Relaxed surfaces of Ba3Zn4 (Cmcm)

Miller indices refer to the conventional cell with roughly a = 4.6 Å, b = 12.3 Å, c = 15.7 Å. A slab's termination, or an adsorbate's site, needn't be the most stable one. Unless it was free, the lattice is the bulk crystal's, which may come from another functional.

A (010) slab (12 Ba and 16 Zn atoms), relaxed in RPBE:
28
Lattice="4.6538 0 0 0 16.3424 0 0 0 28.5792" pbc="T T F"
Ba 0 9.772 8.139
Ba 0 14.742 8.139
Zn 2.327 12.257 8.844
Zn 2.327 9.359 10.612
Zn 2.327 15.155 10.612
Ba 0 4.086 10.867
Zn 0 8.224 11.333
Zn 0 16.29 11.333
Ba 0 12.257 11.367
Zn 2.327 1.271 11.745
Zn 2.327 6.9 11.745
Zn 2.327 4.086 13.381
Ba 2.327 9.899 14.209
Ba 2.327 14.615 14.209
Ba 0 1.727 14.37
Ba 0 6.444 14.37
Zn 0 12.257 15.198
Zn 0 9.443 16.834
Zn 0 15.071 16.834
Zn 2.327 0.053 17.246
Ba 2.327 4.086 17.212
Zn 2.327 8.119 17.246
Ba 2.327 12.257 17.712
Zn 0 1.188 17.967
Zn 0 6.983 17.967
Zn 0 4.086 19.736
Ba 2.327 1.6 20.44
Ba 2.327 6.571 20.44

A (010) slab with C added as an adsorbate (24 Ba, 1 C and 32 Zn atoms), relaxed in RPBE with the first 38 atoms held:
57
Lattice="9.3077 0 0 0 16.3424 0 0 0 28.5792" pbc="T T F"
Ba 0 9.772 6.889
Ba 4.654 9.772 6.889
Ba 0 14.742 6.889
Ba 4.654 14.742 6.889
Zn 2.327 12.257 7.594
Zn 6.981 12.257 7.594
Zn 2.327 9.359 9.362
Zn 6.981 9.359 9.362
Zn 2.327 15.155 9.362
Zn 6.981 15.155 9.362
Ba 0 4.086 9.617
Ba 4.654 4.086 9.617
Zn 0 8.224 10.083
Zn 4.654 8.224 10.083
Ba 0 12.257 10.117
Ba 4.654 12.257 10.117
Zn 0 16.29 10.083
Zn 4.654 16.29 10.083
Zn 2.327 1.271 10.495
Zn 6.981 1.271 10.495
Zn 2.327 6.9 10.495
Zn 6.981 6.9 10.495
Zn 2.327 4.086 12.131
Zn 6.981 4.086 12.131
Ba 2.327 9.899 12.959
Ba 6.981 9.899 12.959
Ba 2.327 14.615 12.959
Ba 6.981 14.615 12.959
Ba 0 1.727 13.12
Ba 4.654 1.727 13.12
Ba 0 6.444 13.12
Ba 4.654 6.444 13.12
Zn 0 12.257 13.948
Zn 4.654 12.257 13.948
Zn 0 9.443 15.584
Zn 4.654 9.443 15.584
Zn 0 15.071 15.584
Zn 4.654 15.071 15.584
Zn 2.327 0.044 16.041
Zn 6.981 0.074 15.974
Ba 6.981 4.086 16.002
Zn 2.327 8.123 16.036
Zn 6.981 8.096 15.97
Ba 2.327 4.087 16.125
Ba 2.327 12.251 16.453
Ba 6.981 12.251 16.451
Zn 0.02 1.2 16.736
Zn 4.634 1.2 16.736
Zn 0.018 6.969 16.736
Zn 4.636 6.969 16.736
Zn 4.928 4.094 18.651
C 6.981 4.093 18.702
Zn 9.033 4.094 18.651
Ba 2.327 1.762 19.24
Ba 2.327 6.419 19.239
Ba 6.981 1.522 19.295
Ba 6.981 6.663 19.295

A (010) slab with C added as an adsorbate (24 Ba, 1 C and 32 Zn atoms), relaxed in RPBE with the first 38 atoms held:
57
Lattice="9.3077 0 0 0 16.3424 0 0 0 28.5792" pbc="T T F"
Ba 0 9.772 6.889
Ba 4.654 9.772 6.889
Ba 0 14.742 6.889
Ba 4.654 14.742 6.889
Zn 2.327 12.257 7.594
Zn 6.981 12.257 7.594
Zn 2.327 9.359 9.362
Zn 6.981 9.359 9.362
Zn 2.327 15.155 9.362
Zn 6.981 15.155 9.362
Ba 0 4.086 9.617
Ba 4.654 4.086 9.617
Zn 0 8.224 10.083
Zn 4.654 8.224 10.083
Ba 0 12.257 10.117
Ba 4.654 12.257 10.117
Zn 0 16.29 10.083
Zn 4.654 16.29 10.083
Zn 2.327 1.271 10.495
Zn 6.981 1.271 10.495
Zn 2.327 6.9 10.495
Zn 6.981 6.9 10.495
Zn 2.327 4.086 12.131
Zn 6.981 4.086 12.131
Ba 2.327 9.899 12.959
Ba 6.981 9.899 12.959
Ba 2.327 14.615 12.959
Ba 6.981 14.615 12.959
Ba 0 1.727 13.12
Ba 4.654 1.727 13.12
Ba 0 6.444 13.12
Ba 4.654 6.444 13.12
Zn 0 12.257 13.948
Zn 4.654 12.257 13.948
Zn 0 9.443 15.584
Zn 4.654 9.443 15.584
Zn 0 15.071 15.584
Zn 4.654 15.071 15.584
Zn 7.024 0.288 15.659
Ba 7.046 4.11 15.888
Zn 2.316 0.093 16.002
Zn 2.244 8.039 16.015
Zn 6.935 8.005 16.012
Ba 2.569 4.087 16.235
Ba 6.958 12.227 16.446
Ba 2.318 12.384 16.485
Zn 4.556 7.027 16.638
Zn 0.077 1.283 16.749
Zn 9.215 6.931 16.695
Zn 4.635 0.957 16.868
Zn 5.264 2.876 18.47
Zn 8.597 3.271 18.692
C 3.815 4.269 18.855
Ba 7.16 0.149 18.967
Ba 1.989 6.103 19.345
Ba 6.055 5.771 19.413
Ba 2.414 1.887 19.471

A (010) slab with C added as an adsorbate (24 Ba, 1 C and 32 Zn atoms), relaxed in RPBE with the first 38 atoms held:
57
Lattice="9.3077 0 0 0 16.3424 0 0 0 28.5792" pbc="T T F"
Ba 0 9.772 6.889
Ba 4.654 9.772 6.889
Ba 0 14.742 6.889
Ba 4.654 14.742 6.889
Zn 2.327 12.257 7.594
Zn 6.981 12.257 7.594
Zn 2.327 9.359 9.362
Zn 6.981 9.359 9.362
Zn 2.327 15.155 9.362
Zn 6.981 15.155 9.362
Ba 0 4.086 9.617
Ba 4.654 4.086 9.617
Zn 0 8.224 10.083
Zn 4.654 8.224 10.083
Ba 0 12.257 10.117
Ba 4.654 12.257 10.117
Zn 0 16.29 10.083
Zn 4.654 16.29 10.083
Zn 2.327 1.271 10.495
Zn 6.981 1.271 10.495
Zn 2.327 6.9 10.495
Zn 6.981 6.9 10.495
Zn 2.327 4.086 12.131
Zn 6.981 4.086 12.131
Ba 2.327 9.899 12.959
Ba 6.981 9.899 12.959
Ba 2.327 14.615 12.959
Ba 6.981 14.615 12.959
Ba 0 1.727 13.12
Ba 4.654 1.727 13.12
Ba 0 6.444 13.12
Ba 4.654 6.444 13.12
Zn 0 12.257 13.948
Zn 4.654 12.257 13.948
Zn 0 9.443 15.584
Zn 4.654 9.443 15.584
Zn 0 15.071 15.584
Zn 4.654 15.071 15.584
Zn 2.325 0.122 15.875
Zn 6.982 0.122 15.875
Ba 2.23 4.073 16.017
Ba 7.078 4.073 16.017
Zn 2.34 8.114 16.014
Zn 6.968 8.114 16.014
Ba 2.331 12.268 16.467
Ba 6.977 12.268 16.467
Zn 4.654 1.221 16.733
Zn 0 6.994 16.698
Zn 4.654 6.984 16.71
Zn 0 1.202 16.772
C 0 5.395 17.91
Zn 0 3.487 18.53
Zn 4.654 3.548 18.479
Ba 2.33 1.068 19.212
Ba 6.977 1.068 19.212
Ba 2.218 6.201 19.169
Ba 7.089 6.201 19.169
